Relaxed structures from a DFT study of these cases:
- the reaction Ru(tmm)(CO)3 → Ru(tmm)(CO)2* + CO* (Ru(tmm)(CO)3 = tricarbonyl(trimethylenemethane)ruthenium) at a full inhibitor layer of pyridine (bound by pyridine → C5H4N* + ½ H2; 4.5 per nm²), less one molecule per cell, on bare TiN(100)
- tricarbonyl(trimethylenemethane)ruthenium adsorbed on a full inhibitor layer of pyridine (bound by pyridine → C5H4N* + ½ H2; 4.5 per nm²), less one molecule per cell, on bare TiN(100)
- the reaction [C5H4N]* + Ru(tmm)(CO)3 → [C5H4N]Ru(tmm)(CO)2* + CO (Ru(tmm)(CO)3 = tricarbonyl(trimethylenemethane)ruthenium) at a full inhibitor layer of pyridine (bound by pyridine → C5H4N* + ½ H2; 4.5 per nm²) on bare TiN(100)
- the reaction [C5H4N]* + Ru(tmm)(CO)3 → [C5H4N]Ru(tmm)(CO)2* + CO (Ru(tmm)(CO)3 = tricarbonyl(trimethylenemethane)ruthenium) at a full inhibitor layer of pyridine (bound by pyridine → C5H4N* + ½ H2; 4.5 per nm²), less one molecule per cell, on bare TiN(100)
- the reaction Ru(tmm)(CO)3 → Ru(tmm)(CO)2* + CO* (Ru(tmm)(CO)3 = tricarbonyl(trimethylenemethane)ruthenium) at a full inhibitor layer of pyridine (bound by pyridine → C5H4N* + ½ H2; 4.5 per nm²) on bare TiN(100)
- tricarbonyl(trimethylenemethane)ruthenium adsorbed on a full inhibitor layer of pyridine (bound by pyridine → C5H4N* + ½ H2; 4.5 per nm²) on bare TiN(100)

They can include metastable forms and reference structures, such as a clean host or a free molecule. Learned potentials proposed many of the starting structures, and made any amorphous part.

A slab (C47H38N88O3RuTi80), relaxed in r2SCAN+rVV10 with the first 80 atoms held:
257
Lattice="13.3585 0 0 0 13.3585 0 0 0 30" pbc="T T F"
N 0 0 6
N 6.679 0 6
Ti 4.676 0.668 6
Ti 11.355 0.668 6
N 2.672 1.336 6
N 9.351 1.336 6
Ti 0.668 2.004 6
Ti 7.347 2.004 6
N 5.343 2.672 6
N 12.023 2.672 6
Ti 3.34 3.34 6
Ti 10.019 3.34 6
N 1.336 4.008 6
N 8.015 4.008 6
Ti 6.011 4.676 6
Ti 12.691 4.676 6
N 4.008 5.343 6
N 10.687 5.343 6
Ti 2.004 6.011 6
Ti 8.683 6.011 6
N 0 6.679 6
N 6.679 6.679 6
Ti 4.676 7.347 6
Ti 11.355 7.347 6
N 2.672 8.015 6
N 9.351 8.015 6
Ti 0.668 8.683 6
Ti 7.347 8.683 6
N 5.343 9.351 6
N 12.023 9.351 6
Ti 3.34 10.019 6
Ti 10.019 10.019 6
N 1.336 10.687 6
N 8.015 10.687 6
Ti 6.011 11.355 6
Ti 12.691 11.355 6
N 4.008 12.023 6
N 10.687 12.023 6
Ti 2.004 12.691 6
Ti 8.683 12.691 6
Ti 0 0 8.112
Ti 6.679 0 8.112
N 4.676 0.668 8.112
N 11.355 0.668 8.112
Ti 2.672 1.336 8.112
Ti 9.351 1.336 8.112
N 0.668 2.004 8.112
N 7.347 2.004 8.112
Ti 5.343 2.672 8.112
Ti 12.023 2.672 8.112
N 3.34 3.34 8.112
N 10.019 3.34 8.112
Ti 1.336 4.008 8.112
Ti 8.015 4.008 8.112
N 6.011 4.676 8.112
N 12.691 4.676 8.112
Ti 4.008 5.343 8.112
Ti 10.687 5.343 8.112
N 2.004 6.011 8.112
N 8.683 6.011 8.112
Ti 0 6.679 8.112
Ti 6.679 6.679 8.112
N 4.676 7.347 8.112
N 11.355 7.347 8.112
Ti 2.672 8.015 8.112
Ti 9.351 8.015 8.112
N 0.668 8.683 8.112
N 7.347 8.683 8.112
Ti 5.343 9.351 8.112
Ti 12.023 9.351 8.112
N 3.34 10.019 8.112
N 10.019 10.019 8.112
Ti 1.336 10.687 8.112
Ti 8.015 10.687 8.112
N 6.011 11.355 8.112
N 12.691 11.355 8.112
Ti 4.008 12.023 8.112
Ti 10.687 12.023 8.112
N 2.004 12.691 8.112
N 8.683 12.691 8.112
Ti 4.675 0.655 10.238
Ti 11.372 0.675 10.221
N 9.349 1.337 10.248
Ti 7.328 2.002 10.227
N 5.336 2.665 10.248
N 12.028 2.681 10.245
Ti 10.022 3.352 10.23
N 8.022 4.014 10.241
Ti 6.03 4.666 10.223
Ti 12.713 4.669 10.225
N 4.003 5.328 10.249
N 10.689 5.358 10.249
Ti 1.977 6.006 10.225
Ti 8.66 6.038 10.224
N 6.673 6.676 10.241
N 13.356 6.683 10.239
Ti 4.681 7.34 10.23
Ti 11.366 7.373 10.245
N 2.675 8.007 10.247
Ti 0.674 8.68 10.23
Ti 7.361 8.684 10.239
Ti 3.317 10.021 10.232
Ti 10.011 10.037 10.242
N 1.331 10.687 10.241
Ti 12.688 11.348 10.235
Ti 6.025 11.372 10.25
N 4.007 12.016 10.248
N 10.683 12.033 10.243
Ti 8.672 12.67 10.237
N 6.681 0.001 10.256
N 2.671 1.322 10.266
Ti 0.667 1.994 10.252
Ti 3.328 3.3 10.254
N 1.34 3.993 10.255
N 9.357 8.028 10.252
N 5.34 9.354 10.256
N 12.02 9.357 10.259
N 8.012 10.683 10.264
Ti 1.995 12.698 10.25
N 13.356 13.356 10.259
N 4.687 0.662 12.235
Ti 9.358 1.355 12.233
Ti 4 5.326 12.233
Ti 10.692 5.365 12.234
N 0.671 8.679 12.22
Ti 5.332 9.34 12.245
N 12.675 11.374 12.23
N 11.337 0.731 12.257
N 0.682 1.958 12.32
N 7.39 2.042 12.264
Ti 8.03 4.029 12.345
N 5.982 4.642 12.276
N 12.685 4.725 12.267
N 2.024 5.961 12.271
N 8.716 6.04 12.277
N 7.303 8.651 12.277
N 10.047 10.042 12.325
N 1.966 12.656 12.313
Ti 6.696 0.021 12.434
Ti 5.339 2.666 12.363
Ti 12.009 2.708 12.408
N 3.337 3.324 12.449
N 10.023 3.36 12.415
Ti 1.343 3.973 12.377
Ti 0.01 6.69 12.411
Ti 6.655 6.658 12.404
N 4.669 7.328 12.408
N 11.359 7.353 12.431
Ti 2.682 7.993 12.356
Ti 9.348 8.028 12.366
Ti 12.027 9.369 12.388
N 3.339 10.007 12.412
Ti 1.345 10.674 12.414
Ti 7.997 10.674 12.447
N 6.013 11.346 12.426
Ti 4.014 12 12.355
Ti 10.663 12.036 12.403
N 8.679 12.705 12.411
Ti 13.322 13.353 12.395
Ti 2.682 1.289 12.467
N 5.758 2.076 14.425
C 12.699 3.201 14.445
N 0.629 3.679 14.448
N 7.764 4.738 14.413
C 6.993 5.878 14.446
C 0.801 7.054 14.435
N 2.066 7.583 14.404
N 8.94 8.619 14.44
N 12.697 9.796 14.419
C 0.59 10.343 14.432
N 3.782 12.604 14.401
C 11.262 12.583 14.424
C 3.142 0.453 14.513
C 6.485 0.912 14.456
C 8.251 9.81 14.488
N 12.519 13.124 14.468
H 4.772 11.01 15.259
H 8.874 3.314 15.405
H 4.906 3.669 15.426
H 9.772 7.003 15.418
H 3.736 8.269 15.406
H 11 9.272 15.446
C 5.501 2.767 15.54
C 8.27 4.208 15.529
H 2.27 4.346 15.507
C 2.742 7.845 15.527
C 12.001 9.657 15.549
C 4.25 11.941 15.465
C 13.025 0.202 15.623
H 0.67 0.604 15.585
C 1.252 3.975 15.591
C 9.244 7.944 15.553
H 9.52 12.121 15.565
C 10.51 12.558 15.6
C 7.04 0.541 15.685
H 11.014 2.759 15.691
C 12.034 3.128 15.671
C 6.635 6.371 15.703
H 12.575 6.431 15.737
C 0.222 6.839 15.687
C 7.819 10.239 15.748
C 1.136 10.685 15.669
H 2.126 11.113 15.704
H 7.675 13.026 15.724
C 2.966 0.941 15.813
H 6.001 7.252 15.762
H 7.208 11.132 15.814
H 2.48 1.901 15.951
C 12.32 0.166 16.816
C 6.793 1.261 16.846
C 5.978 2.381 16.78
C 0.641 3.849 16.83
C 8.014 4.736 16.785
C 2.198 7.63 16.78
C 8.925 8.406 16.819
C 12.502 10 16.79
C 0.429 10.517 16.85
C 4.08 12.399 16.758
C 11.024 13.033 16.799
C 3.41 0.246 16.929
C 12.672 3.448 16.865
C 7.144 5.814 16.871
C 0.906 7.127 16.859
C 8.177 9.571 16.915
H 4.468 11.828 17.592
H 12.785 0.54 17.719
H 5.741 2.97 17.655
H 1.19 4.101 17.728
H 8.452 4.277 17.663
O 3.819 4.695 17.725
H 9.226 7.839 17.691
H 2.76 7.891 17.665
H 11.883 9.877 17.67
H 10.429 13.002 17.708
H 7.226 0.946 17.791
H 12.147 3.364 17.811
H 6.887 6.235 17.837
H 0.437 6.969 17.826
H 0.872 10.803 17.8
H 3.258 0.655 17.923
H 7.868 9.951 17.883
O 5.283 8.981 18.404
C 4.072 5.405 18.585
C 4.984 8.066 19.024
H 6.746 4.787 20.066
Ru 4.491 6.541 20.068
H 7.334 6.502 20.366
C 2.689 7.089 20.386
C 6.552 5.763 20.493
O 1.61 7.406 20.598
H 4.748 3.947 21.238
C 4.595 4.942 21.638
C 5.689 5.863 21.628
H 6.119 7.967 21.934
C 5.364 7.197 22.027
H 3.84 5.036 22.408
H 4.627 7.344 22.806

A slab (C47H38N88O3RuTi80), relaxed in r2SCAN+rVV10 with the first 80 atoms held:
257
Lattice="13.3585 0 0 0 13.3585 0 0 0 30" pbc="T T F"
N 0 0 6
N 6.679 0 6
Ti 4.676 0.668 6
Ti 11.355 0.668 6
N 2.672 1.336 6
N 9.351 1.336 6
Ti 0.668 2.004 6
Ti 7.347 2.004 6
N 5.343 2.672 6
N 12.023 2.672 6
Ti 3.34 3.34 6
Ti 10.019 3.34 6
N 1.336 4.008 6
N 8.015 4.008 6
Ti 6.011 4.676 6
Ti 12.691 4.676 6
N 4.008 5.343 6
N 10.687 5.343 6
Ti 2.004 6.011 6
Ti 8.683 6.011 6
N 0 6.679 6
N 6.679 6.679 6
Ti 4.676 7.347 6
Ti 11.355 7.347 6
N 2.672 8.015 6
N 9.351 8.015 6
Ti 0.668 8.683 6
Ti 7.347 8.683 6
N 5.343 9.351 6
N 12.023 9.351 6
Ti 3.34 10.019 6
Ti 10.019 10.019 6
N 1.336 10.687 6
N 8.015 10.687 6
Ti 6.011 11.355 6
Ti 12.691 11.355 6
N 4.008 12.023 6
N 10.687 12.023 6
Ti 2.004 12.691 6
Ti 8.683 12.691 6
Ti 0 0 8.112
Ti 6.679 0 8.112
N 4.676 0.668 8.112
N 11.355 0.668 8.112
Ti 2.672 1.336 8.112
Ti 9.351 1.336 8.112
N 0.668 2.004 8.112
N 7.347 2.004 8.112
Ti 5.343 2.672 8.112
Ti 12.023 2.672 8.112
N 3.34 3.34 8.112
N 10.019 3.34 8.112
Ti 1.336 4.008 8.112
Ti 8.015 4.008 8.112
N 6.011 4.676 8.112
N 12.691 4.676 8.112
Ti 4.008 5.343 8.112
Ti 10.687 5.343 8.112
N 2.004 6.011 8.112
N 8.683 6.011 8.112
Ti 0 6.679 8.112
Ti 6.679 6.679 8.112
N 4.676 7.347 8.112
N 11.355 7.347 8.112
Ti 2.672 8.015 8.112
Ti 9.351 8.015 8.112
N 0.668 8.683 8.112
N 7.347 8.683 8.112
Ti 5.343 9.351 8.112
Ti 12.023 9.351 8.112
N 3.34 10.019 8.112
N 10.019 10.019 8.112
Ti 1.336 10.687 8.112
Ti 8.015 10.687 8.112
N 6.011 11.355 8.112
N 12.691 11.355 8.112
Ti 4.008 12.023 8.112
Ti 10.687 12.023 8.112
N 2.004 12.691 8.112
N 8.683 12.691 8.112
Ti 4.677 0.654 10.238
Ti 11.371 0.675 10.222
N 9.349 1.336 10.249
Ti 7.329 2.001 10.226
N 5.336 2.665 10.244
N 12.028 2.68 10.245
Ti 10.023 3.351 10.231
N 8.023 4.013 10.239
Ti 6.031 4.667 10.22
Ti 12.712 4.668 10.224
N 4.003 5.329 10.248
N 10.689 5.357 10.248
Ti 1.977 6.007 10.224
Ti 8.66 6.039 10.223
N 6.673 6.676 10.242
N 13.355 6.683 10.237
Ti 4.682 7.341 10.232
Ti 11.366 7.373 10.245
N 2.675 8.007 10.249
Ti 0.674 8.681 10.23
Ti 7.36 8.684 10.241
Ti 3.318 10.02 10.233
Ti 10.009 10.037 10.242
N 1.332 10.687 10.24
Ti 12.688 11.349 10.235
N 10.683 12.033 10.243
Ti 1.996 12.697 10.25
Ti 8.67 12.671 10.239
N 6.681 0 10.259
N 2.671 1.321 10.264
Ti 0.666 1.993 10.251
Ti 3.328 3.3 10.252
N 1.34 3.993 10.253
N 9.357 8.028 10.251
N 5.341 9.354 10.258
N 12.02 9.357 10.259
N 8.011 10.684 10.267
Ti 6.026 11.371 10.254
N 4.007 12.016 10.25
N 13.357 13.356 10.26
N 4.687 0.663 12.235
Ti 9.359 1.357 12.235
Ti 4.001 5.327 12.231
Ti 10.692 5.363 12.233
N 0.671 8.678 12.219
Ti 5.332 9.339 12.248
N 12.676 11.374 12.23
N 11.34 0.732 12.258
N 0.683 1.958 12.318
N 7.389 2.041 12.265
Ti 8.031 4.027 12.339
N 5.982 4.643 12.275
N 12.684 4.724 12.267
N 2.023 5.96 12.269
N 8.716 6.04 12.276
N 7.304 8.651 12.282
N 10.047 10.042 12.325
N 1.966 12.655 12.314
Ti 6.695 0.026 12.445
Ti 5.338 2.669 12.356
Ti 12.013 2.707 12.412
N 3.338 3.326 12.444
N 10.025 3.36 12.414
Ti 1.344 3.976 12.372
Ti 0.004 6.693 12.406
Ti 6.657 6.655 12.408
N 4.669 7.327 12.41
N 11.358 7.353 12.429
Ti 2.68 7.989 12.359
Ti 9.349 8.026 12.363
Ti 12.026 9.374 12.388
N 3.34 10.007 12.413
Ti 1.349 10.67 12.413
N 6.013 11.346 12.43
Ti 4.015 12.001 12.358
Ti 10.661 12.039 12.401
N 8.678 12.706 12.415
Ti 13.324 13.348 12.396
Ti 2.681 1.291 12.462
Ti 7.999 10.672 12.455
N 5.742 2.102 14.415
N 0.645 3.684 14.441
N 7.777 4.724 14.405
C 0.782 7.052 14.43
N 2.058 7.555 14.407
N 8.958 8.607 14.437
N 12.699 9.808 14.42
C 0.605 10.323 14.433
N 3.778 12.614 14.404
C 11.251 12.591 14.42
C 3.135 0.462 14.505
C 6.462 0.934 14.473
C 12.719 3.194 14.452
C 7.009 5.864 14.45
C 8.279 9.804 14.498
N 12.519 13.105 14.472
H 4.769 11.03 15.28
H 8.898 3.293 15.375
H 4.88 3.718 15.366
H 9.791 6.978 15.393
H 3.754 8.15 15.418
H 10.985 9.34 15.448
C 5.466 2.814 15.511
C 8.296 4.186 15.511
H 2.294 4.367 15.478
C 2.748 7.754 15.534
C 9.275 7.924 15.541
C 4.243 11.961 15.475
H 9.484 12.187 15.542
C 13.03 0.157 15.635
H 0.686 0.533 15.605
C 1.282 3.981 15.576
C 12 9.687 15.551
C 10.487 12.588 15.588
C 6.981 0.578 15.723
H 11.06 2.727 15.722
C 12.076 3.104 15.689
C 6.669 6.353 15.714
H 12.536 6.454 15.72
C 0.196 6.83 15.678
C 1.171 10.625 15.671
H 2.177 11.014 15.705
C 2.95 0.96 15.8
H 6.042 7.237 15.781
C 7.883 10.237 15.769
H 7.279 11.134 15.849
H 7.603 13.055 15.795
H 2.459 1.917 15.928
C 12.318 0.129 16.823
C 5.913 2.448 16.768
C 0.694 3.837 16.823
C 8.056 4.708 16.772
C 2.209 7.504 16.783
C 8.985 8.385 16.815
C 12.517 10.001 16.793
C 4.066 12.43 16.763
C 11.007 13.041 16.794
C 3.391 0.275 16.923
C 6.714 1.319 16.867
C 12.731 3.418 16.875
C 7.191 5.788 16.872
C 0.896 7.057 16.853
C 8.258 9.561 16.926
C 0.465 10.464 16.853
O 5.105 9.34 17.392
H 5.66 3.054 17.627
H 8.5 4.245 17.645
H 4.457 11.871 17.603
H 12.789 0.481 17.733
H 1.257 4.087 17.714
H 2.788 7.691 17.677
H 9.293 7.812 17.681
H 11.896 9.895 17.674
H 10.403 13.026 17.697
H 7.12 1.014 17.827
H 12.222 3.317 17.829
H 6.952 6.208 17.842
H 0.426 6.88 17.816
H 0.923 10.722 17.804
H 3.235 0.692 17.914
H 7.978 9.945 17.903
C 5.083 8.716 18.35
O 4.187 5.039 18.719
C 4.502 6.041 19.172
H 2.515 9.226 19.919
Ru 4.94 7.723 19.979
C 6.811 7.412 20.23
O 7.93 7.245 20.407
H 2.131 7.509 20.447
C 2.835 8.333 20.442
H 4.47 10.399 20.865
C 4.749 9.477 21.361
C 3.759 8.458 21.526
H 3.576 6.372 22.093
C 4.248 7.22 22.05
H 5.548 9.551 22.088
H 5.035 7.242 22.794

A slab (C47H38N88O3RuTi80), relaxed in r2SCAN+rVV10 with the first 80 atoms held:
257
Lattice="13.3585 0 0 0 13.3585 0 0 0 30" pbc="T T F"
N 0 0 6
N 6.679 0 6
Ti 4.676 0.668 6
Ti 11.355 0.668 6
N 2.672 1.336 6
N 9.351 1.336 6
Ti 0.668 2.004 6
Ti 7.347 2.004 6
N 5.343 2.672 6
N 12.023 2.672 6
Ti 3.34 3.34 6
Ti 10.019 3.34 6
N 1.336 4.008 6
N 8.015 4.008 6
Ti 6.011 4.676 6
Ti 12.691 4.676 6
N 4.008 5.343 6
N 10.687 5.343 6
Ti 2.004 6.011 6
Ti 8.683 6.011 6
N 0 6.679 6
N 6.679 6.679 6
Ti 4.676 7.347 6
Ti 11.355 7.347 6
N 2.672 8.015 6
N 9.351 8.015 6
Ti 0.668 8.683 6
Ti 7.347 8.683 6
N 5.343 9.351 6
N 12.023 9.351 6
Ti 3.34 10.019 6
Ti 10.019 10.019 6
N 1.336 10.687 6
N 8.015 10.687 6
Ti 6.011 11.355 6
Ti 12.691 11.355 6
N 4.008 12.023 6
N 10.687 12.023 6
Ti 2.004 12.691 6
Ti 8.683 12.691 6
Ti 0 0 8.112
Ti 6.679 0 8.112
N 4.676 0.668 8.112
N 11.355 0.668 8.112
Ti 2.672 1.336 8.112
Ti 9.351 1.336 8.112
N 0.668 2.004 8.112
N 7.347 2.004 8.112
Ti 5.343 2.672 8.112
Ti 12.023 2.672 8.112
N 3.34 3.34 8.112
N 10.019 3.34 8.112
Ti 1.336 4.008 8.112
Ti 8.015 4.008 8.112
N 6.011 4.676 8.112
N 12.691 4.676 8.112
Ti 4.008 5.343 8.112
Ti 10.687 5.343 8.112
N 2.004 6.011 8.112
N 8.683 6.011 8.112
Ti 0 6.679 8.112
Ti 6.679 6.679 8.112
N 4.676 7.347 8.112
N 11.355 7.347 8.112
Ti 2.672 8.015 8.112
Ti 9.351 8.015 8.112
N 0.668 8.683 8.112
N 7.347 8.683 8.112
Ti 5.343 9.351 8.112
Ti 12.023 9.351 8.112
N 3.34 10.019 8.112
N 10.019 10.019 8.112
Ti 1.336 10.687 8.112
Ti 8.015 10.687 8.112
N 6.011 11.355 8.112
N 12.691 11.355 8.112
Ti 4.008 12.023 8.112
Ti 10.687 12.023 8.112
N 2.004 12.691 8.112
N 8.683 12.691 8.112
Ti 4.676 0.654 10.239
Ti 11.371 0.675 10.221
N 9.349 1.337 10.249
Ti 7.328 2.002 10.227
N 5.336 2.665 10.247
N 12.028 2.681 10.244
Ti 10.022 3.352 10.23
N 8.022 4.014 10.241
Ti 6.031 4.666 10.222
Ti 12.712 4.669 10.225
N 4.003 5.329 10.249
N 10.689 5.358 10.248
Ti 1.977 6.007 10.225
Ti 8.659 6.038 10.223
N 6.673 6.677 10.241
N 13.356 6.684 10.239
Ti 4.682 7.34 10.231
Ti 11.366 7.374 10.244
N 2.675 8.007 10.249
N 9.357 8.028 10.25
Ti 0.674 8.681 10.231
Ti 7.36 8.685 10.24
Ti 3.318 10.02 10.233
Ti 10.01 10.038 10.241
N 1.332 10.686 10.241
Ti 12.688 11.348 10.235
N 10.683 12.034 10.243
Ti 8.67 12.671 10.238
N 6.681 0.001 10.258
N 2.671 1.322 10.264
Ti 0.666 1.994 10.251
Ti 3.328 3.301 10.252
N 1.339 3.993 10.254
N 5.34 9.355 10.258
N 12.02 9.357 10.259
N 8.012 10.684 10.267
Ti 6.025 11.371 10.253
N 4.007 12.016 10.251
Ti 1.996 12.698 10.25
N 13.356 13.356 10.259
N 4.687 0.663 12.234
Ti 9.358 1.358 12.235
Ti 4.001 5.326 12.232
Ti 10.692 5.363 12.233
N 0.67 8.678 12.22
Ti 5.331 9.341 12.248
N 12.676 11.375 12.229
N 11.339 0.732 12.257
N 0.683 1.958 12.318
N 7.39 2.042 12.265
Ti 8.03 4.03 12.346
N 5.982 4.642 12.276
N 12.684 4.725 12.267
N 2.023 5.96 12.27
N 8.716 6.04 12.276
N 7.304 8.651 12.28
N 10.048 10.043 12.323
N 1.965 12.655 12.313
Ti 6.696 0.021 12.44
Ti 5.339 2.668 12.361
Ti 12.011 2.706 12.409
N 3.337 3.326 12.446
N 10.024 3.36 12.415
Ti 1.343 3.976 12.375
Ti 0.005 6.694 12.41
Ti 6.655 6.659 12.403
N 4.669 7.328 12.408
N 11.359 7.354 12.428
Ti 2.682 7.989 12.359
Ti 9.351 8.025 12.36
Ti 12.025 9.377 12.389
N 3.339 10.007 12.413
Ti 1.35 10.668 12.415
N 6.013 11.346 12.431
Ti 4.014 12.002 12.362
Ti 10.659 12.04 12.401
N 8.679 12.705 12.414
Ti 13.323 13.348 12.396
Ti 2.68 1.294 12.462
Ti 7.999 10.668 12.456
N 5.751 2.089 14.422
C 12.708 3.192 14.446
N 0.633 3.685 14.446
N 7.761 4.741 14.416
C 6.992 5.882 14.443
C 0.79 7.055 14.434
N 2.065 7.56 14.407
N 8.968 8.598 14.428
N 12.694 9.815 14.42
C 0.603 10.32 14.433
N 3.773 12.621 14.407
C 11.252 12.592 14.42
C 3.132 0.47 14.5
C 6.47 0.92 14.462
C 8.287 9.792 14.5
N 12.52 13.105 14.472
H 4.755 11.039 15.301
H 8.866 3.32 15.419
H 4.897 3.69 15.407
H 9.813 6.965 15.367
H 3.755 8.182 15.415
H 10.975 9.368 15.448
C 5.487 2.786 15.53
C 8.262 4.215 15.536
H 2.269 4.373 15.503
C 2.753 7.778 15.531
C 9.294 7.908 15.525
C 4.23 11.973 15.484
H 9.487 12.184 15.544
C 13.034 0.153 15.634
H 0.69 0.526 15.605
C 1.256 3.986 15.588
C 11.994 9.701 15.552
C 10.49 12.587 15.589
C 7.001 0.545 15.7
H 11.036 2.717 15.696
C 12.051 3.099 15.674
C 6.635 6.386 15.696
H 12.547 6.464 15.731
C 0.206 6.842 15.684
H 6.011 7.273 15.747
C 1.175 10.611 15.671
H 2.186 10.987 15.706
C 2.942 0.977 15.789
C 7.895 10.214 15.775
H 7.619 13.018 15.753
H 2.454 1.937 15.908
H 7.284 11.104 15.868
C 12.323 0.125 16.823
C 5.949 2.401 16.776
C 0.653 3.843 16.828
C 8.004 4.75 16.789
C 2.212 7.544 16.783
C 9.009 8.359 16.803
C 12.517 10.005 16.794
C 4.045 12.448 16.769
C 11.011 13.038 16.795
C 3.373 0.296 16.919
C 6.749 1.271 16.856
C 12.691 3.418 16.867
C 7.14 5.833 16.869
C 0.902 7.088 16.858
C 8.277 9.53 16.926
C 0.471 10.45 16.855
O 5.154 9.418 17.438
H 5.708 2.995 17.648
H 4.422 11.888 17.614
H 12.795 0.472 17.734
H 1.203 4.097 17.725
H 8.439 4.295 17.671
H 2.785 7.768 17.673
H 9.326 7.78 17.662
H 11.898 9.901 17.676
H 10.409 13.022 17.699
H 7.164 0.954 17.809
H 12.173 3.317 17.816
H 6.89 6.273 17.829
H 0.432 6.93 17.824
H 0.935 10.686 17.808
H 3.21 0.716 17.907
H 7.992 9.904 17.905
C 3.987 5.095 17.988
C 5.065 8.733 18.36
O 4.326 5.784 18.828
H 7.789 7.889 19.792
Ru 4.919 7.724 19.944
H 7.312 6.165 20.222
C 7.093 7.225 20.29
C 3.152 8.275 20.31
O 2.115 8.683 20.596
H 6.575 9.778 20.778
C 5.918 9.072 21.272
C 6.366 7.704 21.417
H 5.546 5.765 21.936
C 5.379 6.836 21.965
H 5.284 9.492 22.044
H 4.745 7.201 22.763
